Relaxed point defects in Ge4Se3S (Pmn21)

Each is one defect in a periodic cell, named by the atoms that it adds and removes. Nearby atoms may have rearranged, and its site needn't be the most stable one. Unless it was free, the lattice is the bulk crystal's, which may come from another functional.

One interstitial H atom (Ge32HS8Se24, charge +1), loosely relaxed in r2SCAN:
65
Lattice="0 11.4668 0 -11.241 5.7334 0 0 5.7334 11.4569" pbc="T T T"
Ge -2.854 4.125 0.048
Ge -11.205 6.936 0.032
Ge -2.826 9.866 0.047
Ge -11.204 12.666 0.034
Ge -8.445 9.876 0.063
Ge -8.457 15.61 0.054
Ge -5.555 7.012 0.194
Ge -5.565 12.743 0.182
Se -2.778 4.144 2.614
S -5.468 6.967 2.636
Se -8.354 9.88 2.62
Se -2.744 9.892 2.622
S -5.468 12.7 2.628
Se -8.371 15.618 2.618
Se -11.131 18.413 2.637
Se -11.141 12.674 2.654
Ge -0.05 4.41 2.875
Ge -5.647 4.549 2.87
Ge -8.543 7.298 2.905
Ge -2.982 7.307 2.914
Ge -5.64 10.283 2.872
Ge -8.544 13.043 2.911
Ge -2.986 13.019 2.904
Ge -0.042 10.152 2.979
S -11.239 10.221 5.307
H -0.139 3.127 5.407
Se -8.495 7.241 5.498
Se -2.865 7.279 5.508
Se -5.61 10.149 5.493
Se -8.509 13.003 5.489
Se -2.866 12.975 5.493
S -11.223 15.833 5.464
Se -5.611 15.872 5.494
Ge -8.399 9.908 5.798
Ge -2.899 9.921 5.786
Ge -11.219 13.198 5.804
Ge -8.379 15.634 5.807
Ge -2.918 15.627 5.78
Ge -11.141 18.249 5.847
Ge -5.593 7.02 5.911
Ge -5.538 12.759 5.908
Se -2.777 9.932 8.35
Se -8.363 9.96 8.337
S -5.487 12.724 8.337
Se -11.15 12.908 8.319
Se -2.765 15.674 8.342
S -5.523 18.45 8.34
Se -8.358 15.696 8.358
Se -11.147 18.527 8.356
Ge -3.046 7.323 8.622
Ge -5.655 10.294 8.634
Ge -8.542 13.107 8.629
Ge -3.012 13.061 8.622
Ge -5.673 16.015 8.64
Ge -8.543 18.829 8.641
Ge -0.07 4.55 8.67
Ge -0.08 10.213 8.771
S -11.235 21.73 11.088
Se -2.924 7.243 11.2
Se -5.617 10.15 11.224
S -0.002 10.257 11.158
Se -8.517 13.004 11.194
Se -2.912 12.984 11.205
Se -5.618 15.879 11.229
Se -8.517 18.739 11.197

One interstitial H atom (Ge32HS8Se24, charge -1), relaxed in r2SCAN:
65
Lattice="0 11.4668 0 -11.241 5.7334 0 0 5.7334 11.4569" pbc="T T T"
Ge -2.815 9.837 0.031
Ge -11.189 12.658 0.048
Ge -2.787 4.134 0.06
Ge -5.592 12.755 0.146
Ge -8.457 15.646 0.062
Ge -5.59 7.023 0.183
Se -8.252 10.16 2.489
Se -0.18 12.519 2.465
Se -2.686 4.13 2.595
S -5.471 6.962 2.597
Se -2.757 9.842 2.581
Se -11.14 12.706 2.631
S -5.523 12.716 2.558
Se -8.341 15.736 2.586
Ge -5.643 10.316 2.827
Ge -2.949 13.034 2.849
Ge -5.653 4.55 2.852
Ge -2.979 7.258 2.869
Ge -8.546 13.085 2.852
Ge -0.056 10.044 2.985
Ge -8.931 7.611 3.131
Ge -11.089 10.119 3.129
H -10.051 8.591 3.872
S -11.188 15.985 5.443
Se -2.854 7.262 5.472
Se -5.587 10.152 5.46
S -11.174 10.346 5.513
Se -8.457 12.987 5.473
Se -2.831 12.983 5.465
Se -5.581 15.874 5.463
Se -8.373 7.196 5.661
Ge -11.179 12.734 5.726
Ge -8.443 15.599 5.73
Ge -11.135 18.388 5.745
Ge -8.437 9.846 5.814
Ge -2.802 9.861 5.756
Ge -2.805 15.602 5.752
Ge -5.57 6.989 5.866
Ge -5.542 12.726 5.857
S -5.472 6.969 8.311
Se -8.36 9.948 8.348
Se -2.756 9.907 8.323
S -5.471 12.707 8.31
Se -11.135 12.771 8.327
Se -2.76 15.635 8.313
Se -8.361 15.684 8.312
Se -11.151 18.501 8.343
Ge -2.994 7.317 8.594
Ge -5.633 10.292 8.6
Ge -3.004 13.043 8.594
Ge -5.643 16.021 8.577
Ge -8.57 18.802 8.6
Ge -0.016 4.471 8.674
Ge -0.021 10.214 8.738
Ge -8.566 13.084 8.661
S -11.214 21.652 11.089
Se -2.924 7.244 11.188
Se -5.599 10.169 11.197
Se -8.543 13.049 11.223
Se -2.92 12.969 11.184
Se -5.591 15.895 11.168
S -11.196 15.981 11.15
Se -8.516 18.755 11.218
Ge -0.027 6.85 11.402
Ge -8.429 15.678 11.42

One interstitial H atom (Ge32HS8Se24, atomic moments summing to 0.7 μB), loosely relaxed in r2SCAN:
65
Lattice="0 11.4668 0 -11.241 5.7334 0 0 5.7334 11.4569" pbc="T T T"
Ge -8.604 9.937 0.042
Ge -11.134 12.696 0.014
Ge -8.607 15.679 0.014
Ge -2.948 4.127 0.056
Ge -11.146 6.964 0.079
Ge -2.94 9.859 0.058
Ge -5.52 7.012 0.204
Ge -5.519 12.742 0.202
Se -2.897 4.12 2.628
S -5.411 6.955 2.646
Se -8.53 9.869 2.644
Se -2.893 9.863 2.636
Se -11.089 12.736 2.611
Se -8.507 15.603 2.61
S -5.413 12.684 2.652
Se -11.113 18.413 2.694
Ge -5.521 4.534 2.906
Ge -8.592 7.284 2.928
Ge -2.995 7.294 2.904
Ge -5.536 10.264 2.901
Ge -8.528 13.034 2.881
Ge -2.979 13.006 2.921
Ge -11.137 15.831 3.021
Ge -11.156 10.218 3.05
S -11.04 15.69 5.449
Se -8.576 7.159 5.489
Se -2.916 7.219 5.502
Se -5.543 10.11 5.498
S -11.102 10.442 5.46
Se -8.483 12.931 5.465
Se -2.884 12.914 5.503
Se -5.501 15.852 5.505
H -0.166 14.193 5.553
Ge -8.678 10.12 5.72
Ge -11.14 12.93 5.725
Ge -8.612 15.72 5.733
Ge -2.966 9.922 5.768
Ge -2.956 15.607 5.782
Ge -11.096 18.373 5.807
Ge -5.517 7.007 5.898
Ge -5.498 12.722 5.885
S -5.453 7.001 8.329
Se -2.917 9.929 8.34
Se -8.551 10.016 8.308
S -5.459 12.726 8.328
Se -11.143 12.871 8.34
Se -2.918 15.647 8.34
Se -8.53 15.727 8.332
Se -11.15 18.561 8.321
Ge -3.029 7.353 8.606
Ge -5.543 10.309 8.624
Ge -3.038 13.067 8.608
Ge -8.601 13.154 8.603
Ge -5.539 16.045 8.617
Ge -8.598 18.893 8.555
Ge -11.157 10.31 8.699
Ge -11.14 15.996 8.716
Se -8.573 18.792 11.13
S -11.059 21.749 11.15
Se -2.965 7.248 11.199
Se -5.52 10.158 11.224
Se -2.969 12.981 11.203
Se -8.577 13.054 11.177
Se -5.513 15.891 11.22
S -11.051 16.006 11.158

As in place of one Se atom (AsGe32S8Se23, charge -1), loosely relaxed in r2SCAN:
64
Lattice="0 11.4668 0 -11.241 5.7334 0 0 5.7334 11.4569" pbc="T T T"
Ge -11.188 6.933 0.032
Ge -11.176 12.661 0.021
Ge -8.456 15.621 0.045
Ge -2.806 4.139 0.052
Ge -8.452 9.893 0.072
Ge -2.802 9.877 0.061
Ge -5.569 7.017 0.178
Ge -5.584 12.75 0.163
Se -2.745 4.171 2.612
Se -11.127 7.007 2.625
S -5.469 6.983 2.618
Se -8.355 9.922 2.624
Se -2.747 9.908 2.615
Se -11.128 12.734 2.62
S -5.483 12.713 2.606
Se -8.356 15.681 2.612
Ge -5.653 4.567 2.892
Ge -2.975 7.317 2.915
Ge -5.649 10.294 2.888
Ge -8.539 13.072 2.911
Ge -2.983 13.055 2.91
Ge -0.013 4.457 3.012
Ge -8.525 7.291 2.987
Ge -0.01 10.203 3.026
S -11.21 10.218 5.431
S -11.174 15.962 5.436
As -8.442 7.172 5.525
Se -2.869 7.26 5.474
Se -5.584 10.154 5.478
Se -8.495 13.011 5.451
Se -2.894 13.013 5.47
Se -5.606 15.887 5.48
Ge -11.188 12.651 5.713
Ge -8.456 15.711 5.747
Ge -8.459 9.768 5.796
Ge -2.803 9.862 5.774
Ge -2.793 15.62 5.776
Ge -11.051 18.387 5.765
Ge -5.723 6.998 5.88
Ge -5.571 12.751 5.885
Se -2.749 9.897 8.345
Se -11.136 12.745 8.331
S -5.478 12.705 8.345
Se -2.747 15.642 8.344
Se -8.366 15.664 8.329
S -5.52 18.443 8.334
Se -8.364 9.921 8.373
Se -11.136 18.482 8.367
Ge -3.018 7.313 8.605
Ge -5.648 10.29 8.613
Ge -8.555 13.066 8.608
Ge -2.995 13.05 8.612
Ge -5.67 16.028 8.609
Ge -8.557 18.807 8.577
Ge -0.02 4.475 8.74
Ge -0.017 10.212 8.741
Se -2.896 7.258 11.195
Se -5.6 10.167 11.215
Se -8.501 13.008 11.176
Se -2.893 12.995 11.2
Se -5.609 15.897 11.212
S -11.21 15.981 11.168
Se -8.489 18.741 11.203
S -11.216 21.719 11.168

As in place of one Se atom (AsGe32S8Se23, charge +1), loosely relaxed in r2SCAN:
64
Lattice="0 11.4668 0 -11.241 5.7334 0 0 5.7334 11.4569" pbc="T T T"
Ge -2.988 4.068 0.045
Ge -2.995 9.815 0.043
Ge -8.642 9.861 0.057
Ge -5.535 6.976 0.178
Ge -5.532 12.709 0.223
Se -11.099 12.605 2.548
Se -11.09 18.348 2.524
Se -2.991 4.114 2.628
S -5.409 6.984 2.626
Se -2.972 9.855 2.609
Se -8.659 15.437 2.604
Se -8.626 9.674 2.669
S -5.399 12.684 2.674
Ge -8.584 7.115 2.834
Ge -8.568 12.876 2.799
Ge -5.54 4.571 2.891
Ge -3.029 7.296 2.907
Ge -5.525 10.254 2.911
Ge -3.01 13.012 2.903
Ge -11.184 10.138 3.051
Ge -11.143 15.926 3.186
Se -8.457 12.785 5.41
As -8.728 18.247 5.43
Se -3.032 7.235 5.529
Se -5.376 10.108 5.535
S -11.066 10.547 5.487
Se -2.923 12.974 5.527
Se -5.406 15.885 5.541
S -10.568 16.688 5.453
Ge -8.603 10.217 5.689
Ge -11.119 12.923 5.746
Ge -2.847 9.82 5.839
Ge -0.093 13.214 5.886
Ge -2.849 15.572 5.872
Ge -8.115 15.753 5.859
Ge -5.57 6.975 5.984
Ge -5.499 12.678 5.958
Se -8.477 10.057 8.28
Se -11.093 12.88 8.308
Se -2.851 9.87 8.389
S -5.448 12.674 8.398
Se -2.824 15.607 8.399
Se -8.362 15.769 8.39
S -5.428 18.422 8.385
Se -11.173 18.638 8.378
Ge -8.619 18.899 8.473
Ge -8.539 13.121 8.559
Ge -11.143 16.003 8.643
Ge -3.001 7.282 8.657
Ge -11.154 10.295 8.677
Ge -5.575 10.252 8.656
Ge -3.022 13 8.661
Ge -5.542 15.993 8.69
Se -8.562 13.024 11.085
S -11.068 15.941 11.062
Se -8.576 18.755 11.064
S -11.086 21.698 11.097
Se -2.969 7.177 11.244
Se -5.549 10.096 11.249
Se -2.961 12.919 11.238
Se -5.549 15.839 11.252
Ge -11.146 12.633 11.402
Ge -11.143 18.355 11.425
Ge -8.641 21.334 11.449

P in place of one Se atom (Ge32PS8Se23, charge -1), relaxed in r2SCAN:
64
Lattice="0 11.4668 0 -11.241 5.7334 0 0 5.7334 11.4569" pbc="T T T"
Ge -2.917 4.117 0.023
Ge -2.93 9.842 0.03
Ge -8.606 15.692 0.039
Ge -8.586 9.931 0.054
Ge -11.153 12.702 0.057
Ge -11.193 6.991 0.232
Ge -5.554 6.98 0.171
Ge -5.539 12.734 0.215
Se -2.788 4.164 2.592
S -5.453 6.916 2.601
Se -8.477 9.933 2.629
Se -2.855 9.883 2.588
S -5.441 12.669 2.6
Se -11.12 12.753 2.636
Se -8.45 15.719 2.627
P -11.22 18.52 2.698
Ge -5.568 4.501 2.867
Ge -8.794 7.337 2.888
Ge -3.008 7.289 2.859
Ge -5.551 10.305 2.851
Ge -8.584 13.104 2.88
Ge -2.735 13.074 2.873
Ge -11.153 10.171 3.013
Ge -11.185 16.1 2.993
Se -2.947 7.223 5.461
Se -8.554 7.278 5.466
Se -5.496 10.137 5.466
S -11.041 10.217 5.478
Se -8.539 13.023 5.475
Se -2.875 12.965 5.475
Se -5.51 15.857 5.47
S -11.054 15.977 5.466
Ge -2.931 9.838 5.746
Ge -11.13 18.396 5.702
Ge -8.603 9.904 5.753
Ge -11.115 12.663 5.76
Ge -5.475 12.73 5.83
Ge -2.912 15.583 5.759
Ge -8.614 15.664 5.753
Ge -5.513 6.984 5.876
S -5.432 6.957 8.325
Se -2.873 9.869 8.324
S -5.427 12.701 8.292
Se -2.87 15.609 8.326
Se -8.497 9.939 8.353
Se -11.111 12.768 8.359
Se -8.493 15.673 8.354
Se -11.129 18.508 8.356
Ge -3.004 7.288 8.626
Ge -5.563 10.286 8.584
Ge -3.002 13.031 8.61
Ge -5.569 16.01 8.612
Ge -8.605 18.826 8.629
Ge -8.592 13.094 8.668
Ge -11.172 10.243 8.8
Ge -11.177 15.975 8.754
Se -2.945 7.223 11.219
Se -5.522 10.126 11.181
Se -8.574 13.036 11.248
Se -2.96 12.953 11.201
Se -5.523 15.861 11.202
S -11.083 15.992 11.198
Se -8.565 18.772 11.205
S -11.064 21.732 11.237

P in place of one Se atom (Ge32PS8Se23, charge +1), relaxed in r2SCAN:
64
Lattice="0 11.4668 0 -11.241 5.7334 0 0 5.7334 11.4569" pbc="T T T"
Ge -2.926 4.079 0.034
Ge -2.87 9.819 0.044
Ge -5.529 7.003 0.218
Ge -5.481 12.733 0.217
Ge -11.11 6.97 0.368
Se -8.632 16.246 2.501
Se -0.029 6.718 2.611
Se -8.323 10.299 2.592
P -10.478 17.737 2.625
Se -2.931 4.118 2.669
S -5.418 6.981 2.689
Se -2.776 9.831 2.667
S -5.257 12.697 2.677
Ge -8.309 7.422 2.95
Ge -5.571 10.29 2.916
Ge -8.707 12.811 2.87
Ge -5.55 4.589 2.968
Ge -2.989 7.244 2.953
Ge -2.887 12.977 2.972
Ge -0.078 4.235 3.054
Ge -0.163 9.797 3.126
S -11.156 10.174 5.433
Se -2.916 7.223 5.53
Se -8.471 7.255 5.489
Se -5.577 10.138 5.513
Se -8.584 12.928 5.455
Se -2.927 12.946 5.533
S -11.137 15.855 5.523
Se -5.524 15.881 5.526
Ge -11.063 18.303 5.535
Ge -8.61 9.903 5.697
Ge -11.19 12.637 5.739
Ge -8.631 15.546 5.67
Ge -2.971 9.874 5.807
Ge -2.929 15.604 5.814
Ge -5.508 7.003 5.944
Ge -5.515 12.737 5.909
Se -11.119 18.536 8.187
Se -8.493 9.964 8.278
Se -11.166 12.799 8.32
Se -8.49 15.665 8.264
S -5.45 6.986 8.378
Se -2.876 9.916 8.36
S -5.438 12.731 8.355
Se -2.867 15.647 8.38
Ge -3.032 7.318 8.625
Ge -5.532 10.318 8.62
Ge -3.022 13.037 8.637
Ge -8.64 13.12 8.628
Ge -11.154 16.031 8.632
Ge -8.601 18.869 8.619
Ge -11.173 10.288 8.694
Ge -5.51 16.037 8.663
S -11.013 16.131 11.095
S -11.003 21.874 11.123
Se -2.989 7.226 11.208
Se -5.474 10.15 11.227
Se -3.005 12.954 11.246
Se -8.677 13.24 11.229
Se -8.631 18.966 11.226
Ge -8.585 10.085 11.306
Se -5.436 15.867 11.266
Ge -8.585 15.837 11.351
Ge -11.179 18.493 11.44

As in place of one S atom (AsGe32S7Se24, atomic moments summing to 0.6 μB), loosely relaxed in r2SCAN:
64
Lattice="0 11.4668 0 -11.241 5.7334 0 0 5.7334 11.4569" pbc="T T T"
Ge -11.18 6.93 0.027
Ge -8.376 9.898 0.037
Ge -2.912 4.219 0.122
Ge -8.602 15.59 0.061
Ge -5.555 7.069 0.162
Ge -2.717 9.897 0.174
Ge -5.571 12.757 0.193
Se -11.186 12.622 2.183
S -5.54 6.993 2.606
Se -8.332 9.957 2.632
S -5.518 12.668 2.622
Se -8.542 15.606 2.626
Se -2.881 4.083 2.712
Se -2.66 9.777 2.75
Se -11.218 18.372 2.701
Ge -8.535 13.034 2.839
Ge -0.112 4.507 2.875
Ge -5.789 4.59 2.93
Ge -3.051 7.204 2.899
Ge -8.578 7.412 2.902
Ge -5.598 10.285 2.911
Ge -2.902 12.973 2.944
Ge -0.021 10.232 3.538
S -11.086 13.073 5.211
As -0.094 5.083 5.439
Se -8.707 7.513 5.409
Se -3.272 7.017 5.472
Se -5.489 10.311 5.545
Se -2.481 12.831 5.505
Se -7.941 12.995 5.527
Ge -11.187 17.917 5.498
Se -6.003 16.055 5.553
Ge -2.727 4.567 5.761
Ge -8.759 10.078 5.794
Ge -5.436 12.952 5.828
Ge -8.465 15.465 5.813
Ge -2.922 10.279 5.863
Ge -5.833 7.174 5.976
Ge -1.057 8.242 6.92
Se -11.023 18.367 8.132
Se -8.634 9.858 8.339
S -5.352 13.001 8.315
Se -2.874 15.912 8.345
S -5.483 7.146 8.428
Se -8.448 15.522 8.39
Se -3.06 10.17 8.459
Ge -10.994 15.932 8.544
Ge -5.574 10.577 8.634
Ge -2.95 13.243 8.55
Ge -5.497 16.161 8.641
Ge -8.525 18.793 8.561
Ge -3.114 7.497 8.707
Se -10.96 12.668 8.735
Ge -8.419 12.989 8.734
Ge -11.199 10.148 8.8
S -11.086 15.884 10.901
Se -2.848 13.076 11.144
Se -2.865 7.33 11.24
Se -5.512 15.936 11.238
Ge -11.179 18.285 11.156
Se -8.47 18.716 11.166
Se -5.539 10.232 11.25
Se -8.424 13.017 11.317
S -11.127 21.677 11.286

N in place of one S atom (Ge32NS7Se24, charge -1), relaxed in r2SCAN:
64
Lattice="0 11.4668 0 -11.241 5.7334 0 0 5.7334 11.4569" pbc="T T T"
Ge -2.948 4.106 0.039
Ge -8.615 9.914 0.049
Ge -2.93 9.834 0.053
Ge -11.146 12.625 0.076
Ge -5.526 6.99 0.176
Ge -5.532 12.72 0.166
Se -2.909 4.132 2.585
Se -11.123 6.999 2.586
S -5.42 6.956 2.618
Se -8.515 9.921 2.616
Se -2.888 9.877 2.609
S -5.449 12.702 2.611
Se -8.521 15.669 2.592
Se -11.127 12.722 2.652
Ge -5.497 4.521 2.885
Ge -8.589 7.341 2.891
Ge -2.995 7.306 2.896
Ge -5.568 10.27 2.905
Ge -3.017 13.027 2.882
Ge -8.598 13.109 2.865
Ge -11.144 15.929 3.009
Ge -11.062 10.197 3.572
Se -8.58 7.336 5.436
N -10.613 10.572 5.396
Se -8.471 13.143 5.439
Se -2.949 7.228 5.485
Se -5.509 10.134 5.488
Se -2.938 12.932 5.483
Se -5.39 15.838 5.494
S -11.029 16.035 5.464
Ge -8.771 10.137 5.713
Ge -11.01 12.439 5.696
Ge -11.115 18.448 5.739
Ge -2.951 9.855 5.762
Ge -2.855 15.526 5.794
Ge -8.587 15.752 5.755
Ge -5.487 6.991 5.892
Ge -5.525 12.729 5.889
S -5.414 6.967 8.348
Se -2.903 9.876 8.335
Se -8.537 9.953 8.39
Se -11.09 12.742 8.352
S -5.448 12.691 8.351
Se -2.914 15.58 8.357
Se -8.522 15.677 8.351
Se -11.126 18.496 8.362
Ge -2.997 7.302 8.62
Ge -5.584 10.271 8.615
Ge -3.027 13.004 8.629
Ge -8.583 13.086 8.611
Ge -5.553 16.011 8.618
Ge -8.602 18.846 8.605
Ge -11.14 10.214 8.736
Ge -11.156 15.951 8.758
Se -2.945 7.21 11.216
Se -5.537 10.127 11.218
Se -2.946 12.94 11.22
Se -8.541 12.996 11.182
S -11.056 15.949 11.207
Se -5.518 15.861 11.215
Se -8.555 18.726 11.19
S -11.075 21.691 11.169
Ge -11.133 12.657 11.446
Ge -8.614 21.388 11.45

N in place of one S atom (Ge32NS7Se24, charge +1), relaxed in r2SCAN:
64
Lattice="0 11.4668 0 -11.241 5.7334 0 0 5.7334 11.4569" pbc="T T T"
Ge -8.679 9.924 0.019
Ge -2.971 4.061 0.056
Ge -2.991 9.8 0.061
Ge -5.502 6.929 0.223
Ge -5.51 12.673 0.165
Se -11.132 6.986 2.543
Se -2.889 4.09 2.61
Se -8.716 9.811 2.637
Se -3.004 9.826 2.635
Se -11.115 12.707 2.564
S -5.441 12.691 2.614
Ge -8.587 13.033 2.596
Se -8.593 15.561 2.618
S -5.395 6.895 2.667
Ge -8.61 7.252 2.83
Ge -5.444 4.456 2.909
Ge -3.008 7.252 2.89
Ge -5.56 10.271 2.917
Ge -3.033 13.005 2.873
Ge -11.199 15.966 3.018
Ge -10.965 10.468 3.742
Se -8.633 12.63 5.279
Se -8.48 7.117 5.442
N -10.136 11.337 5.365
Se -2.9 7.175 5.505
Se -5.511 10.093 5.54
Se -2.981 12.915 5.514
Se -5.374 15.789 5.525
S -11.095 16.281 5.467
Ge -8.665 16.03 5.687
Ge -2.949 9.795 5.828
Ge -11.212 12.996 5.84
Ge -11.174 18.652 5.753
Ge -5.471 6.893 5.938
Ge -8.546 10.048 5.874
Ge -2.854 15.51 5.851
Ge -5.506 12.664 5.972
Se -8.536 15.784 8.286
Se -11.123 18.589 8.34
Se -2.913 9.806 8.387
Se -8.494 10.004 8.409
S -5.407 12.629 8.387
Se -11.1 12.87 8.362
Se -2.92 15.538 8.406
S -5.412 18.363 8.376
Ge -3.001 7.228 8.646
Ge -11.148 10.259 8.643
Ge -8.559 13.15 8.56
Ge -5.552 15.946 8.646
Ge -8.579 18.826 8.563
Ge -5.531 10.212 8.667
Ge -2.994 12.961 8.67
Ge -11.158 16.001 8.677
Se -8.536 12.987 11.113
S -11.089 15.952 11.113
Se -8.525 18.718 11.121
S -11.092 21.676 11.062
Se -2.924 7.15 11.231
Se -5.555 15.8 11.236
Se -5.546 10.061 11.26
Se -2.931 12.886 11.256
Ge -11.155 12.638 11.409
Ge -11.167 18.348 11.427
Ge -8.638 21.408 11.444

N in place of one S atom (Ge32NS7Se24, atomic moments summing to 0.6 μB), loosely relaxed in r2SCAN:
64
Lattice="0 11.4668 0 -11.241 5.7334 0 0 5.7334 11.4569" pbc="T T T"
Ge -3.089 9.873 0.013
Ge -0.097 1.186 0.105
Ge -5.696 6.985 0.137
Ge -5.669 12.721 0.062
Ge -8.773 9.958 0.263
Se -0.283 6.941 2.348
Se -2.952 4.234 2.531
S -5.67 12.703 2.489
S -5.672 6.945 2.558
Se -3.145 9.911 2.561
Se -0.081 12.48 2.609
Se -8.666 15.402 2.648
Ge -3.196 7.315 2.756
Se -9.063 9.814 2.799
Ge -5.674 10.231 2.83
Ge -5.523 4.501 2.88
Ge -8.832 7.308 2.884
Ge -8.051 12.915 3.011
Ge -2.548 13.126 3.03
Ge -11.042 14.882 3.443
Ge -0.129 4.978 4.049
N -10.371 11.786 5.29
S -10.388 13.462 5.313
Se -2.987 7.263 5.427
Se -5.563 10.039 5.438
Se -8.643 7.206 5.471
Se -2.01 13.321 5.463
Se -5.373 15.846 5.464
Se -7.505 13.031 5.583
Ge -8.715 10.794 5.699
Ge -3 9.802 5.781
Ge -2.718 15.719 5.813
Ge -8.437 16.063 5.799
Ge -10.959 17.725 5.789
Ge -5.512 6.966 5.859
Ge -5.113 12.54 5.897
Ge -0.598 8.871 6.78
Se -11.052 18.662 8.231
S -5.418 12.608 8.337
S -5.463 18.359 8.306
Se -3.017 9.784 8.363
Se -8.567 10.254 8.445
Se -2.941 15.537 8.358
Se -8.477 15.874 8.414
Se -0.008 7.242 8.59
Ge -5.653 10.216 8.62
Ge -11.174 10.356 8.626
Ge -5.545 15.96 8.575
Ge -8.516 19.072 8.55
Ge -3.066 7.224 8.692
Ge -3.033 12.942 8.659
Ge -8.691 13.2 8.719
Ge -10.944 16.216 8.731
S -11.181 21.707 11.038
S -11.151 16.087 11.096
Se -8.645 18.828 11.122
Se -5.654 10.102 11.202
Se -3.087 12.922 11.225
Se -5.643 15.839 11.161
Ge -0.023 12.776 11.283
Se -8.712 13.103 11.265
Se -3.075 18.645 11.251
Ge -8.731 21.408 11.442
Ge -3.071 9.831 11.456

Ag in place of one Ge atom (AgGe31S8Se24, charge -1), relaxed in r2SCAN:
64
Lattice="0 11.4668 0 -11.241 5.7334 0 0 5.7334 11.4569" pbc="T T T"
Ge -2.896 4.118 0.026
Ge -11.106 6.992 0.04
Ge -2.926 9.847 0.054
Ge -8.569 9.986 0.063
Ge -11.144 12.728 0.055
Ge -8.596 15.705 0.053
Ge -5.512 6.99 0.174
Ge -5.512 12.753 0.171
Se -2.8 4.124 2.592
S -5.402 6.932 2.61
Se -11.069 7.164 2.632
Se -2.888 9.854 2.604
Se -8.519 9.966 2.592
S -5.416 12.741 2.609
Se -11.168 12.836 2.593
Se -8.488 15.686 2.637
Ge -5.495 4.516 2.881
Ge -2.951 7.303 2.879
Ge -8.528 7.403 2.877
Ge -5.571 10.304 2.864
Ge -2.981 13.023 2.879
Ge -8.653 13.06 2.871
Ge -11.125 15.957 2.971
Ag -0.065 4.369 3.216
Se -8.579 12.977 5.446
S -11.057 15.943 5.429
Se -2.929 7.222 5.474
Se -8.532 7.267 5.46
Se -5.529 10.143 5.476
Se -2.929 12.963 5.473
Se -5.501 15.87 5.469
Ge -2.955 9.851 5.739
Ge -8.634 15.619 5.71
Ge -11.119 18.387 5.708
Ge -8.697 9.91 5.794
S -11.113 10.12 5.766
Ge -11.169 12.519 5.781
Ge -2.909 15.592 5.782
Ge -5.521 6.985 5.876
Ge -5.527 12.731 5.883
S -5.442 6.967 8.333
Se -2.913 9.881 8.311
S -5.416 12.709 8.328
Se -2.898 15.625 8.339
Se -8.529 15.661 8.315
Se -11.11 18.503 8.32
Se -8.522 9.934 8.38
Se -11.13 12.772 8.382
Ge -3.02 7.303 8.603
Ge -5.512 10.291 8.598
Ge -8.596 13.098 8.615
Ge -2.993 13.053 8.602
Ge -5.552 16.014 8.616
Ge -8.588 18.838 8.625
Ge -11.143 10.222 8.757
Ge -11.133 15.971 8.766
Se -2.937 7.226 11.189
Se -5.473 10.127 11.219
Se -2.937 12.962 11.197
Se -8.533 13.067 11.18
Se -5.505 15.87 11.211
S -11.027 16.024 11.191
Se -8.551 18.801 11.195
S -11.018 21.77 11.267

Ag in place of one Ge atom (AgGe31S8Se24, charge +1), loosely relaxed in r2SCAN:
64
Lattice="0 11.4668 0 -11.241 5.7334 0 0 5.7334 11.4569" pbc="T T T"
Ge -2.722 3.931 0.038
Ge -2.898 9.686 0.022
Ge -8.629 9.87 0.036
Ge -5.817 12.656 0.055
Ge -8.22 15.62 0.064
Ag -0.168 1.44 0.166
Ge -5.711 6.865 0.16
Ge -0.937 6.42 1.24
Se -2.79 3.812 2.628
S -5.248 6.813 2.58
Se -2.806 9.673 2.626
S -5.508 12.545 2.551
Se -8.415 10.051 2.666
Se -8.252 15.779 2.674
Ge -3.068 12.756 2.836
Ge -5.54 4.375 2.861
Ge -2.948 7.201 2.907
Se -11.054 7.429 2.859
Ge -8.521 7.424 2.923
Ge -0.043 10.049 2.942
Ge -5.723 10.136 2.861
Ge -8.337 13.167 2.939
Ge -0.023 4.186 3.046
Se -10.874 13.243 3.034
Se -2.759 7.078 5.377
Se -5.54 10.006 5.446
S -11.058 10.125 5.433
Se -2.902 12.801 5.418
Se -5.547 15.787 5.413
S -11.16 15.907 5.359
Se -8.453 7.239 5.527
Se -8.427 12.97 5.553
Ge -8.489 9.818 5.713
Ge -2.722 9.799 5.72
Ge -11.091 12.547 5.745
Ge -2.991 15.473 5.745
Ge -11.132 18.341 5.722
Ge -5.479 6.944 5.826
Ge -5.569 12.581 5.795
Ge -8.688 15.525 5.789
S -5.48 12.545 8.237
S -5.326 6.973 8.274
Se -2.506 9.798 8.272
Se -9.058 15.523 8.336
Se -3.168 15.523 8.326
Se -8.341 9.819 8.365
Se -11.08 12.575 8.411
Ge -3.094 12.977 8.444
Se -11.08 18.363 8.429
Ge -5.486 10.156 8.519
Ge -5.731 16.059 8.503
Ge -2.799 7.229 8.564
Ge -8.634 13.052 8.704
Ge -8.495 18.693 8.68
Ge -10.942 10.123 8.78
Ge -0.057 10.38 9.417
Se -3.297 12.942 11.031
Se -2.7 7.195 11.109
Se -5.309 10.052 11.138
Se -6.054 15.853 11.102
S -10.715 21.757 11.231
Se -8.785 13.117 11.266
S -0.774 14.351 11.289
Se -8.414 18.843 11.333
